Relaxed surfaces of La2ZrSe5 (Pnma)

Miller indices refer to the conventional cell with roughly a = 12.1 Å, b = 8.6 Å, c = 7.8 Å. A slab's termination, or an adsorbate's site, needn't be the most stable one. Unless it was free, the lattice is the bulk crystal's, which may come from another functional.

A (001) slab (16 La, 40 Se and 8 Zr atoms), relaxed in r2SCAN+rVV10:
64
Lattice="8.5584 0 0 0 11.996 0 0 0 29.9827" pbc="T T F"
Se 6.419 2.391 7.793
Se 0.103 10.895 7.755
Se 4.176 10.895 7.755
Se 2.14 2.249 8.091
Se 6.419 6.062 8.405
Se 2.14 6.036 8.557
Zr 6.419 11.942 8.735
La 4.308 8.104 8.877
La 8.53 8.104 8.877
La 4.31 3.804 9.391
La 8.527 3.804 9.391
Zr 2.14 0.123 9.624
Se 6.419 9.676 10.42
Se 2.14 9.475 10.471
Se 4.561 0.875 10.591
Se 8.277 0.875 10.591
Se 4.484 6.856 11.646
Se 8.354 6.856 11.646
Se 2.14 3.657 11.656
Se 6.419 3.763 11.867
Se 2.14 0.134 12.607
Zr 2.14 6.141 12.645
La 0.008 9.985 12.626
La 4.271 9.985 12.626
La 0.005 2.152 13.408
La 4.274 2.152 13.408
Se 6.419 11.99 13.516
Zr 6.419 5.896 13.616
Se 2.14 8.347 14.241
Se 6.419 8.51 14.276
Se 0.293 5.1 14.451
Se 3.986 5.1 14.451
Se 0.293 11.098 15.532
Se 3.986 11.098 15.532
Se 2.14 2.349 15.742
Se 6.419 2.512 15.707
Zr 6.419 11.894 16.367
Se 6.419 5.992 16.467
La 0.005 8.15 16.575
La 4.274 8.15 16.575
Zr 2.14 0.143 17.338
La 0.008 3.987 17.357
La 4.271 3.987 17.357
Se 2.14 6.132 17.376
Se 6.419 9.76 18.116
Se 4.484 0.858 18.337
Se 8.354 0.858 18.337
Se 2.14 9.655 18.327
Se 4.561 6.873 19.392
Se 8.277 6.873 19.392
Se 2.14 3.477 19.512
Se 6.419 3.678 19.563
Zr 2.14 6.121 20.358
La 4.31 9.802 20.591
La 8.527 9.802 20.591
La 4.308 2.106 21.106
La 8.53 2.106 21.106
Zr 6.419 5.944 21.247
Se 2.14 0.038 21.426
Se 6.419 0.064 21.578
Se 2.14 8.247 21.892
Se 0.103 4.897 22.228
Se 4.176 4.897 22.228
Se 6.419 8.389 22.189

A (011) slab (16 La, 40 Se and 8 Zr atoms), relaxed in r2SCAN+rVV10:
64
Lattice="11.535 0 0 0 11.996 0 0 0 26.4637" pbc="T T F"
La 1.562 2.18 8.152
Se 10.045 2.437 8.186
Se 4.277 3.561 8.186
La 7.33 3.818 8.152
Se 6.764 0.85 8.294
Se 0.997 5.148 8.294
Se 5.805 6.664 8.955
Se 0.038 11.33 8.955
Se 9.061 6.032 9.13
Se 3.293 11.962 9.13
Zr 9.051 0.283 9.565
Zr 3.283 5.715 9.565
Se 2.849 8.378 9.693
Se 8.617 9.616 9.693
La 11.26 7.994 9.941
La 5.492 10 9.941
La 4.848 1.938 10.773
La 10.615 4.06 10.773
Se 1.803 2.53 11.012
Se 7.57 3.468 11.012
Zr 7.116 6.127 11.261
Zr 1.349 11.867 11.261
Se 7.076 0.069 11.558
Se 1.308 5.929 11.558
Se 10.308 0.995 11.731
Se 4.541 5.003 11.731
Se 9.502 6.804 12.34
Se 3.735 11.189 12.34
Se 6.041 8.312 12.455
Se 0.274 9.682 12.455
La 2.92 8.081 12.758
La 8.688 9.913 12.758
La 8.032 2.083 13.706
La 2.265 3.915 13.706
Se 4.911 2.314 14.009
Se 10.679 3.684 14.009
Se 1.45 0.807 14.124
Se 7.218 5.191 14.124
Se 0.644 6.993 14.733
Se 6.412 11.001 14.733
Se 3.877 6.067 14.906
Se 9.644 11.927 14.906
Zr 3.836 0.129 15.203
Zr 9.604 5.869 15.203
Se 9.15 8.528 15.452
Se 3.382 9.466 15.452
La 6.105 7.936 15.691
La 0.337 10.058 15.691
La 11.228 1.996 16.523
La 5.46 4.002 16.523
Se 8.103 2.38 16.771
Se 2.336 3.618 16.771
Zr 1.902 6.281 16.899
Zr 7.669 11.713 16.899
Se 1.892 0.034 17.333
Se 7.659 5.964 17.333
Se 5.147 0.666 17.508
Se 10.915 5.332 17.508
Se 4.189 6.848 18.17
Se 9.956 11.146 18.17
La 9.39 8.178 18.311
Se 0.908 8.435 18.278
Se 6.676 9.559 18.278
La 3.623 9.816 18.311

A (110) slab (16 La, 40 Se and 8 Zr atoms), relaxed in r2SCAN+rVV10:
64
Lattice="7.7338 0 0 0 14.736 0 0 0 31.1223" pbc="T T F"
Se 3.483 11.225 8.875
Se 4.736 0.554 9.015
Se 6.494 3.808 9.017
Se 6.601 8.325 8.958
La 3.641 3.157 9.943
La 0.726 10.509 9.888
Se 0.584 13.486 9.958
Se 4.201 6.078 10.254
Zr 3.31 13.532 10.317
Zr 6.948 6.1 10.377
La 7.171 1.494 10.872
La 4.384 9.025 10.87
Se 1.415 7.849 11.261
Se 1.072 4.285 11.552
Se 2.375 0.859 11.852
Se 2.679 11.491 12.082
Se 5.289 13.882 12.279
Se 5.108 3.259 12.428
Se 6.684 10.576 12.38
Se 6.303 6.857 12.818
La 3.374 5.713 13.199
La 0.532 13.134 13.23
Zr 0.579 8.756 13.707
Se 3.429 8.659 13.756
Zr 4.41 1.125 13.943
Se 7.263 1.198 13.905
La 7.323 4.18 14.304
La 4.411 11.5 14.441
Se 2.501 3.036 14.755
Se 1.169 6.597 15.246
Se 2.786 14.082 15.205
Se 1.393 10.691 15.396
Se 6.341 9.016 15.726
Se 4.948 5.624 15.917
Se 6.564 13.11 15.877
Se 5.233 1.935 16.367
La 3.323 8.207 16.681
La 0.411 0.79 16.819
Se 0.471 3.773 17.217
Zr 3.323 3.845 17.179
Se 4.304 11.048 17.366
Zr 7.155 10.95 17.416
La 7.202 6.573 17.893
La 4.36 13.993 17.924
Se 1.431 12.85 18.305
Se 2.626 1.712 18.694
Se 1.05 9.131 18.743
Se 2.445 5.824 18.843
Se 5.055 8.215 19.041
Se 5.359 4.112 19.27
Se 6.661 0.685 19.57
Se 6.318 11.857 19.861
La 0.563 3.477 20.25
La 3.35 10.681 20.252
Zr 0.786 13.607 20.746
Zr 4.423 6.174 20.805
Se 3.532 13.628 20.868
La 4.093 1.813 21.179
Se 7.15 6.221 21.164
La 7.008 9.197 21.234
Se 1.24 1.162 22.106
Se 2.998 4.417 22.107
Se 4.251 8.482 22.247
Se 1.132 11.381 22.164

A (211) slab (24 La, 60 Se and 12 Zr atoms), relaxed in r2SCAN+rVV10:
96
Lattice="11.535 0 0 -1.1647 16.6013 0 0 0 28.1483" pbc="T T F"
Se 0.33 16.317 7.568
Se 2.243 6.581 7.924
Se 6.847 13.821 8.413
Se 5.273 8.433 8.537
La 10.893 6.851 8.576
Se 9.164 0.593 8.936
Se 11.147 3.823 8.953
Se 8.543 8.682 8.951
Se 0.489 9.929 9.044
La 9.561 14.783 8.998
La 8.095 3.328 9.248
Zr 2.103 16.483 9.325
Se 5.799 1.094 9.418
Zr 2.751 8.588 9.584
La 6.768 11.078 9.586
Se 3.475 14.387 9.772
Se 5.49 4.7 9.915
Se 3.807 11.011 10.088
La 2.319 4.792 10.33
Zr 5.979 15.498 10.317
Zr 6.512 7.198 10.493
Se 9.593 12.148 10.727
La 1.3 12.381 10.735
Se 8.907 5.937 10.758
Se 0.25 15.297 10.876
La 11.258 1.479 11.069
Se 2.754 1.822 11.122
Se 0.751 7.178 11.056
La 10.102 9.239 11.556
Se 3.998 7.654 11.686
Se 8.329 15.45 11.795
Se 8.503 2.523 11.956
Se 7.051 9.381 12.032
Se 6.063 13.041 11.958
La 5.433 2.734 12.363
Se 0.095 4.126 12.556
Se 1.273 10.108 12.82
Se 4.846 16.306 12.856
La 4.321 10.542 13.021
Se 6.643 6.012 13.212
Zr 8.441 12.839 13.197
Se 3.263 4.7 13.257
Se 2.676 13.111 13.275
La 1.71 16.043 13.315
Zr 9.009 4.76 13.436
La 1.789 7.307 13.854
Se -0.514 13.785 13.888
Se 0.228 0.765 14.067
Se 10.143 7.168 14.081
La 8.581 0.626 14.295
Se 9.719 10.75 14.26
Zr 1.362 3.173 14.712
La 7.495 8.492 14.834
Se 3.728 1.921 14.936
Se 7.108 3.233 14.891
Se 6.529 11.423 14.874
Zr 0.765 11.695 14.951
La 4.885 13.993 15.127
Se 4.36 8.228 15.293
Se 7.933 14.426 15.328
Se 10.275 3.807 15.593
La 4.938 5.199 15.785
Se 2.155 15.153 16.116
Se 1.867 5.41 16.192
Se 3.142 11.494 16.19
Se 0.877 9.084 16.353
Se 6.372 0.28 16.463
La -0.897 15.296 16.592
Se 7.616 6.111 17.026
Se 9.619 0.755 17.092
La 10.647 6.454 17.079
Se 8.956 9.238 17.273
Se 1.464 1.996 17.39
La 7.906 12.154 17.413
Se -0.387 12.386 17.422
Zr 3.858 0.735 17.656
La 8.051 3.141 17.818
Zr 3.227 9.037 17.832
Se 5.399 13.523 18.06
Se 4.88 3.233 18.234
Se 5.731 10.147 18.376
La 2.438 13.456 18.562
Zr 6.455 15.946 18.564
Se 4.571 6.839 18.73
Zr 7.103 8.051 18.823
La 2.276 4.605 18.901
Se 8.717 14.606 19.104
Se 10.758 4.11 19.196
Se 1.206 7.34 19.212
La -0.356 9.751 19.15
Se 0.662 15.853 19.197
La 11.012 1.082 19.572
Se 3.932 16.102 19.612
Se 2.359 10.713 19.735
Se 8.128 1.352 20.224
Se 8.876 8.217 20.58
